Relaxed structures: I4/mmm RbAgO(100) on F-43m InP(110)

2 cells of RbAgO(100) on 5 of InP(110), with [001] along [001]; the film is strained by +4.4% and +2.4% in the plane and −2.7% along its normal. The learned potential PET-MAD placed the film on the substrate, for up to three pairs of terminations. DFT then relaxed up to 6 Å on each side of the interface, with the rest of the substrate held and the rest of the film rigid, and the same atoms of each slab alone.

The interface (32 Ag, 55 In, 32 O, 55 P and 32 Rb atoms), relaxed in r2SCAN+rVV10:
206
Lattice="0 5.886 0 -20.8102 0 0 0 0 56" pbc="T T F"
P -18.731 4.235 6.856
P -14.569 4.235 6.856
P -10.407 4.235 6.856
P -6.245 4.235 6.856
P -2.083 4.235 6.856
In -16.651 5.468 7.517
In -12.489 5.468 7.517
In -8.327 5.468 7.517
In -4.165 5.468 7.517
In -0.003 5.468 7.517
In -18.727 2.93 9.076
In -14.565 2.93 9.076
In -10.403 2.93 9.076
In -6.24 2.93 9.076
In -2.079 2.93 9.076
P -16.646 1.466 9.176
P -12.484 1.466 9.176
P -8.322 1.466 9.176
P -4.16 1.466 9.176
P 0.002 1.466 9.176
P -18.728 4.383 11.21
P -14.566 4.383 11.21
P -10.404 4.383 11.21
P -6.242 4.383 11.21
P -2.08 4.383 11.21
In -16.646 5.865 11.27
In -12.484 5.865 11.27
In -8.322 5.865 11.27
In -4.16 5.865 11.27
In 0.002 5.865 11.27
P -16.648 1.472 13.316
P -12.486 1.472 13.316
P -8.324 1.472 13.316
P -4.162 1.472 13.316
P 0 1.472 13.316
In -18.729 2.943 13.316
In -14.567 2.943 13.316
In -10.405 2.943 13.316
In -6.243 2.943 13.316
In -2.081 2.943 13.316
In -16.648 0 15.397
In -12.486 0 15.397
In -8.324 0 15.397
In -4.162 0 15.397
In 0 0 15.397
P -18.729 4.415 15.397
P -14.567 4.415 15.397
P -10.405 4.415 15.397
P -6.243 4.415 15.397
P -2.081 4.415 15.397
P -16.648 1.472 17.478
P -12.486 1.472 17.478
P -8.324 1.472 17.478
P -4.162 1.472 17.478
P 0 1.472 17.478
In -18.729 2.943 17.478
In -14.567 2.943 17.478
In -10.405 2.943 17.478
In -6.243 2.943 17.478
In -2.081 2.943 17.478
In -16.648 0 19.559
In -12.486 0 19.559
In -8.324 0 19.559
In -4.162 0 19.559
In 0 0 19.559
P -18.729 4.415 19.559
P -14.567 4.415 19.559
P -10.405 4.415 19.559
P -6.243 4.415 19.559
P -2.081 4.415 19.559
P -16.648 1.472 21.64
P -12.486 1.472 21.64
P -8.324 1.472 21.64
P -4.162 1.472 21.64
P 0 1.472 21.64
In -18.729 2.943 21.64
In -14.567 2.943 21.64
In -10.405 2.943 21.64
In -6.243 2.943 21.64
In -2.081 2.943 21.64
In -4.164 0.012 23.726
P -18.717 4.414 23.717
P -10.419 4.413 23.717
In -8.297 5.839 23.666
In -0.029 5.839 23.665
In -16.627 5.873 23.701
In -12.51 5.872 23.701
P -14.568 4.375 23.767
P -6.218 4.376 23.764
P -2.108 4.377 23.764
P -8.319 1.485 25.678
P -0.01 1.487 25.674
P -16.612 1.479 25.794
P -12.529 1.477 25.794
In -18.725 2.904 25.784
In -10.415 2.901 25.782
P -4.165 1.48 25.851
In -14.57 2.997 25.948
In -6.264 2.962 25.936
In -2.065 2.963 25.936
In -4.167 5.478 27.538
In -16.651 5.591 27.567
In -12.491 5.589 27.569
In -20.684 5.742 27.569
In -8.459 5.736 27.571
P -18.669 4.203 27.943
P -10.474 4.198 27.941
P -6.334 4.322 28.123
P -1.997 4.325 28.122
P -14.572 4.309 28.201
O -20.193 1.124 29.17
O -8.96 1.11 29.176
Ag -18.392 0.549 30.104
Ag -10.768 0.533 30.099
Ag -0.877 0.495 30.442
Ag -7.482 0.451 30.451
Rb -20.116 3.387 30.598
Rb -9.057 3.361 30.609
Rb -16.372 3.287 31.251
Rb -12.797 3.279 31.257
O -12.287 0.248 31.458
O -16.878 0.255 31.463
Rb -5.819 3.158 31.521
Rb -2.549 3.229 31.513
O -2.15 0.051 31.952
O -6.217 5.862 31.96
Ag -18.311 0.232 32.92
Ag -10.859 0.226 32.919
Rb -14.584 0.274 33.073
Ag -7.848 0.093 33.167
Ag -0.516 0.138 33.16
O -4.18 3.14 33.622
O -14.584 3.192 33.571
Rb -4.181 0.208 33.66
O -19.716 0.202 34.411
O -9.46 0.194 34.415
Rb -19.76 3.143 34.674
Rb -9.41 3.132 34.676
Ag -13.076 3.142 34.996
Ag -2.671 3.142 34.996
Ag -16.092 3.183 34.997
Ag -5.687 3.183 34.997
Rb -17.868 0.244 36.409
Rb -11.306 0.197 36.411
Rb -7.463 0.244 36.409
Rb -0.901 0.197 36.411
O -11.578 3.122 36.407
O -1.173 3.122 36.407
O -17.59 3.208 36.409
O -7.185 3.208 36.409
Ag -13.079 3.143 37.82
Ag -2.674 3.143 37.82
Ag -16.097 3.193 37.825
Ag -5.691 3.193 37.825
Rb -19.79 3.161 38.218
Rb -9.385 3.161 38.218
O -19.787 0.216 38.453
O -9.382 0.216 38.453
O -14.587 3.167 39.214
O -4.181 3.167 39.214
Rb -14.586 0.221 39.449
Rb -4.181 0.221 39.449
Ag -18.279 0.199 39.845
Ag -10.89 0.24 39.847
Ag -7.874 0.199 39.845
Ag -0.485 0.24 39.847
O -16.781 0.179 41.257
O -6.376 0.179 41.257
O -12.388 0.265 41.258
O -1.983 0.265 41.258
Rb -16.509 3.14 41.26
Rb -6.104 3.14 41.26
Rb -12.666 3.187 41.258
Rb -2.26 3.187 41.258
Ag -18.281 0.2 42.669
Ag -10.894 0.25 42.674
Ag -7.876 0.2 42.669
Ag -0.489 0.25 42.674
Rb -14.587 0.218 43.068
Rb -4.182 0.218 43.068
O -14.584 3.163 43.212
O -4.179 3.163 43.212
O -19.79 0.225 44.089
O -9.384 0.225 44.089
Rb -19.782 3.164 44.447
Rb -9.377 3.164 44.447
Ag -16.071 3.182 44.622
Ag -13.095 3.152 44.616
Ag -5.666 3.182 44.622
Ag -2.69 3.152 44.616
O -11.627 3.143 46.036
O -1.222 3.143 46.036
O -17.536 3.188 46.046
O -7.131 3.188 46.046
Rb -17.844 0.239 46.07
Rb -11.334 0.208 46.06
Rb -7.439 0.239 46.07
Rb -0.929 0.208 46.06
Ag -16.081 3.201 47.484
Ag -13.08 3.177 47.48
Ag -5.676 3.201 47.484
Ag -2.675 3.177 47.48
O -14.579 3.21 48.853
O -4.174 3.21 48.853
Rb -14.587 0.249 49.149
Rb -4.182 0.249 49.149

The strained slab of I4/mmm RbAgO(100) alone (32 Ag, 32 O and 32 Rb atoms), relaxed in r2SCAN+rVV10:
96
Lattice="0 5.886 0 -20.8102 0 0 0 0 34.56" pbc="T T F"
Rb -19.788 3.389 6.927
Rb -9.388 3.451 6.926
O -19.787 0.525 7.222
O -9.384 0.612 7.231
Ag -18.313 0.379 8.617
Ag -10.86 0.429 8.619
Ag -7.91 0.418 8.62
Ag -0.453 0.387 8.617
O -16.852 0.238 10.043
O -6.449 0.234 10.041
O -12.322 0.254 10.041
O -1.916 0.252 10.04
Rb -16.578 3.202 10.082
Rb -12.598 3.221 10.08
Rb -6.173 3.205 10.081
Rb -2.193 3.212 10.08
Ag -18.314 0.224 11.467
Ag -10.862 0.233 11.466
Ag -7.909 0.22 11.467
Ag -0.456 0.234 11.466
Rb -14.586 0.248 11.633
Rb -4.183 0.246 11.632
O -14.587 3.181 12.023
O -4.181 3.179 12.022
O -19.791 0.216 12.885
O -9.386 0.211 12.885
Rb -19.789 3.166 13.076
Rb -9.384 3.163 13.075
Ag -16.094 3.192 13.438
Ag -13.078 3.151 13.436
Ag -5.689 3.192 13.438
Ag -2.673 3.151 13.436
Rb -17.87 0.253 14.849
Rb -7.465 0.253 14.849
O -11.58 3.131 14.848
O -1.175 3.131 14.848
O -17.592 3.217 14.849
O -7.187 3.217 14.849
Rb -11.308 0.206 14.851
Rb -0.903 0.206 14.851
Ag -16.098 3.202 16.265
Ag -13.08 3.152 16.26
Ag -5.693 3.202 16.265
Ag -2.675 3.152 16.26
Rb -19.791 3.17 16.659
Rb -9.386 3.17 16.659
O -19.788 0.225 16.893
O -9.383 0.225 16.893
O -14.588 3.176 17.654
O -4.183 3.176 17.654
Rb -14.587 0.23 17.889
Rb -4.182 0.23 17.889
Ag -18.281 0.208 18.285
Ag -10.891 0.249 18.287
Ag -7.875 0.208 18.285
Ag -0.486 0.249 18.287
O -16.783 0.189 19.697
O -6.378 0.189 19.697
O -12.389 0.274 19.698
O -1.984 0.274 19.698
Rb -16.511 3.149 19.7
Rb -6.106 3.149 19.7
Rb -12.667 3.196 19.698
Rb -2.262 3.196 19.698
Ag -18.283 0.209 21.109
Ag -7.878 0.209 21.109
Ag -10.896 0.259 21.114
Ag -0.49 0.259 21.114
Rb -14.589 0.227 21.508
Rb -4.184 0.227 21.508
O -14.586 3.172 21.652
O -4.181 3.172 21.652
O -19.791 0.234 22.529
O -9.386 0.234 22.529
Rb -19.784 3.173 22.887
Rb -9.379 3.173 22.887
Ag -16.072 3.191 23.062
Ag -13.097 3.162 23.056
Ag -5.667 3.191 23.062
Ag -2.691 3.162 23.056
Rb -17.846 0.248 24.51
Rb -11.335 0.217 24.501
Rb -7.441 0.248 24.51
Rb -0.93 0.217 24.501
O -17.537 3.197 24.486
O -11.628 3.152 24.476
O -7.132 3.197 24.486
O -1.223 3.152 24.476
Ag -16.082 3.21 25.924
Ag -13.081 3.186 25.92
Ag -5.677 3.21 25.924
Ag -2.676 3.186 25.92
O -14.58 3.219 27.294
O -4.175 3.219 27.294
Rb -14.589 0.258 27.589
Rb -4.184 0.258 27.589
